Relaxed point defects in Bi2Se2S (Pnma)

Each is one defect in a periodic cell, named by the atoms that it adds and removes. Nearby atoms may have rearranged, and its site needn't be the most stable one. Unless it was free, the lattice is the bulk crystal's, which may come from another functional.

Mn in place of one Bi atom (Bi23MnS12Se24, charge +1, atomic moments summing to 3.2 μB), relaxed in HSE06:
60
Lattice="0 0 11.3778 11.6411 0 0 0 12.2486 0" pbc="T T T"
Bi 7.625 3.144 0.434
Bi 7.644 7.216 0.416
Bi 7.663 11.292 0.432
S 1.337 6.995 0.647
S 1.439 11.079 0.616
S 1.362 3.002 0.72
Mn 0.625 0.873 1.516
Se 5.17 3.134 1.543
Se 5.197 7.18 1.544
Se 5.202 11.276 1.537
Bi 0.122 9.113 1.88
Bi 0.105 5.033 1.98
Se 8.354 1.088 2.253
Se 8.387 5.152 2.27
Se 8.389 9.231 2.26
Se 2.463 1.073 3.261
Se 2.532 9.097 3.391
Se 2.476 5.088 3.474
Se 11.229 11.665 3.454
Bi 6.042 1.072 3.76
Bi 6.035 5.168 3.836
Bi 6.028 9.256 3.84
Se 10.964 7.136 4.24
Se 10.938 3.041 4.257
Bi 1.809 11.255 5.029
S 7.174 3.122 5.11
S 7.179 7.23 5.112
S 7.196 11.314 5.092
Bi 1.76 3.066 5.322
Bi 1.814 7.132 5.289
Bi 9.826 4.977 6.105
Bi 9.743 1.018 6.247
S 4.343 1.015 6.29
S 4.411 5.125 6.315
Bi 9.689 9.074 6.308
S 4.401 9.223 6.301
Se 0.616 0.928 7.179
Se 0.644 5.043 7.231
Se 0.59 9.252 7.159
Bi 5.55 3.067 7.551
Bi 5.571 7.177 7.593
Bi 5.533 11.272 7.555
Se 9.112 2.967 8.033
Se 9.078 7.108 8.032
Se 9.058 11.236 8.103
Se 3.201 7.208 9.146
Se 3.192 3.101 9.156
Se 3.214 11.266 9.186
Bi 11.511 11.159 9.465
Bi 11.586 3.024 9.647
Bi 11.517 7.107 9.567
Se 6.406 5.139 9.834
Se 6.434 1.064 9.851
Se 6.425 9.218 9.867
S 10.268 5.056 10.738
S 10.299 9.153 10.771
Bi 4 1.079 10.982
Bi 3.948 5.17 10.971
Bi 3.985 9.213 11.008
S 10.593 0.937 11.084

Mn in place of one Bi atom (Bi23MnS12Se24, atomic moments summing to 3.9 μB), relaxed in HSE06:
60
Lattice="0 0 11.3778 11.6411 0 0 0 12.2486 0" pbc="T T T"
Bi 7.665 3.165 0.438
Bi 7.638 7.232 0.388
Bi 7.685 11.302 0.437
S 1.404 3.051 0.649
S 1.308 7.044 0.675
S 1.394 11.032 0.655
Mn 0.726 0.92 1.297
Se 5.2 3.149 1.529
Se 5.193 7.218 1.529
Se 5.218 11.305 1.521
Bi 0.1 5.024 1.918
Bi 0.091 9.101 1.932
Se 8.385 1.095 2.257
Se 8.38 5.183 2.263
Se 8.375 9.243 2.256
Se 2.374 0.95 3.231
Se 2.498 5.047 3.438
Se 2.498 9.078 3.427
Bi 6.033 1.108 3.735
Bi 6.023 5.201 3.833
Bi 6.016 9.276 3.837
Se 10.922 2.996 4.191
Se 10.981 7.072 4.249
Se 10.939 11.171 4.161
S 7.18 3.159 5.08
S 7.193 7.257 5.088
S 7.18 11.339 5.08
Bi 1.755 2.947 5.174
Bi 1.766 11.16 5.158
Bi 1.836 7.046 5.277
Bi 9.815 4.958 6.127
Bi 9.802 9.155 6.126
Bi 9.79 0.942 6.154
S 4.38 1.053 6.287
S 4.439 5.155 6.32
S 4.433 9.222 6.315
Se 0.62 0.949 7.219
Se 0.647 4.998 7.224
Se 0.63 9.158 7.209
Bi 5.577 3.083 7.543
Bi 5.573 11.287 7.543
Bi 5.615 7.189 7.608
Se 9.102 2.954 8.028
Se 9.097 7.087 7.953
Se 9.108 11.207 8.038
Se 3.238 3.134 9.137
Se 3.23 7.221 9.141
Se 3.241 11.296 9.147
Bi 11.526 3.06 9.493
Bi 11.418 7.104 9.503
Bi 11.531 11.125 9.46
Se 6.471 1.089 9.834
Se 6.411 5.166 9.864
Se 6.425 9.254 9.869
S 10.253 5.051 10.768
S 10.26 9.147 10.764
Bi 4.032 1.111 10.948
S 10.642 0.949 11.009
Bi 3.951 5.199 10.977
Bi 3.964 9.266 10.979

Mn in place of one Bi atom (Bi23MnS12Se24, charge -1, atomic moments summing to 4.6 μB), relaxed in HSE06:
60
Lattice="0 0 11.3778 11.6411 0 0 0 12.2486 0" pbc="T T T"
Bi 7.689 3.114 0.447
Bi 7.618 7.192 0.394
Bi 7.692 11.267 0.443
S 1.448 3.138 0.585
S 1.338 7.081 0.635
S 1.433 11.03 0.581
Mn 0.622 0.965 1.448
Se 5.205 3.108 1.517
Se 5.176 7.183 1.526
Se 5.21 11.265 1.515
Bi 0.156 5.037 1.852
Bi 0.152 9.151 1.855
Se 8.352 1.056 2.278
Se 8.372 5.151 2.266
Se 8.373 9.208 2.262
Se 2.46 0.995 3.364
Se 2.512 9.131 3.442
Se 2.513 5.081 3.452
Bi 5.977 1.073 3.763
Bi 6.006 5.171 3.821
Bi 6.006 9.23 3.813
Se 10.989 3.016 4.173
Se 10.993 7.111 4.238
Se 10.992 11.217 4.16
S 7.176 3.127 5.057
S 7.177 7.216 5.082
S 7.171 11.296 5.061
Bi 1.81 2.979 5.22
Bi 1.813 11.225 5.201
Bi 1.823 7.096 5.29
Bi 9.797 0.985 6.125
Bi 9.819 5.01 6.095
Bi 9.81 9.194 6.099
S 4.444 1.026 6.331
S 4.455 5.109 6.326
S 4.453 9.191 6.324
Se 0.609 0.991 7.231
Se 0.614 5.059 7.25
Se 0.604 9.171 7.245
Bi 5.642 3.069 7.555
Bi 5.604 7.155 7.631
Bi 5.634 11.237 7.555
Se 9.071 7.117 7.927
Se 9.09 3.003 7.984
Se 9.092 11.235 7.989
Se 3.273 3.088 9.105
Se 3.224 7.179 9.137
Se 3.266 11.266 9.114
Bi 11.395 7.131 9.448
Bi 11.479 11.194 9.527
Bi 11.474 3.053 9.552
Se 6.474 1.05 9.851
Se 6.407 5.134 9.879
Se 6.41 9.212 9.876
S 10.221 5.079 10.764
S 10.231 9.187 10.759
Bi 4.017 1.058 10.937
S 10.463 0.989 10.99
Bi 3.923 5.114 10.969
Bi 3.929 9.245 10.972

Mn in place of one Bi atom (Bi23MnS12Se24, charge -2, atomic moments summing to 4 μB), relaxed in HSE06:
60
Lattice="0 0 11.3778 11.6411 0 0 0 12.2486 0" pbc="T T T"
Bi 7.616 3.049 0.387
Bi 7.625 7.159 0.428
Bi 7.621 11.272 0.375
S 1.483 3.299 0.551
S 1.317 7.107 0.645
S 1.476 10.931 0.567
Mn 0.952 0.998 1.17
Se 5.155 3.073 1.519
Se 5.166 7.157 1.545
Se 5.167 11.246 1.515
Bi 0.112 5.094 1.877
Bi 0.098 9.14 1.861
Se 8.329 1.03 2.239
Se 8.351 5.106 2.26
Se 8.351 9.2 2.257
Se 2.464 1.018 3.363
Se 2.497 9.147 3.442
Se 2.499 5.115 3.455
Bi 5.986 1.056 3.755
Bi 6.007 5.131 3.824
Bi 6.004 9.225 3.821
Se 10.964 3.058 4.219
Se 10.96 11.216 4.207
Se 10.989 7.14 4.281
S 7.182 3.088 5.058
S 7.173 7.19 5.084
S 7.18 11.285 5.061
Bi 1.806 3.022 5.208
Bi 1.801 11.243 5.186
Bi 1.83 7.134 5.309
Bi 9.793 1.012 6.144
Bi 9.827 5.051 6.106
Bi 9.814 9.227 6.114
S 4.447 0.996 6.347
S 4.46 5.069 6.343
S 4.451 9.175 6.341
Se 0.618 1.02 7.222
Se 0.628 5.086 7.256
Se 0.617 9.187 7.251
Bi 5.653 3.007 7.615
Bi 5.595 7.129 7.606
Bi 5.65 11.244 7.602
Se 9.097 3.037 7.991
Se 9.056 7.146 7.96
Se 9.121 11.25 8.009
Se 3.264 3.057 9.118
Se 3.205 7.152 9.13
Se 3.261 11.238 9.124
Bi 11.492 3.087 9.535
Bi 11.379 7.154 9.459
Bi 11.54 11.226 9.515
Se 6.535 1.02 9.801
Se 6.408 5.114 9.869
Se 6.414 9.178 9.872
S 10.214 5.104 10.781
S 10.236 9.219 10.769
Bi 3.82 1.019 10.985
S 10.576 1.017 10.998
Bi 3.916 5.086 10.976
Bi 3.924 9.205 10.981
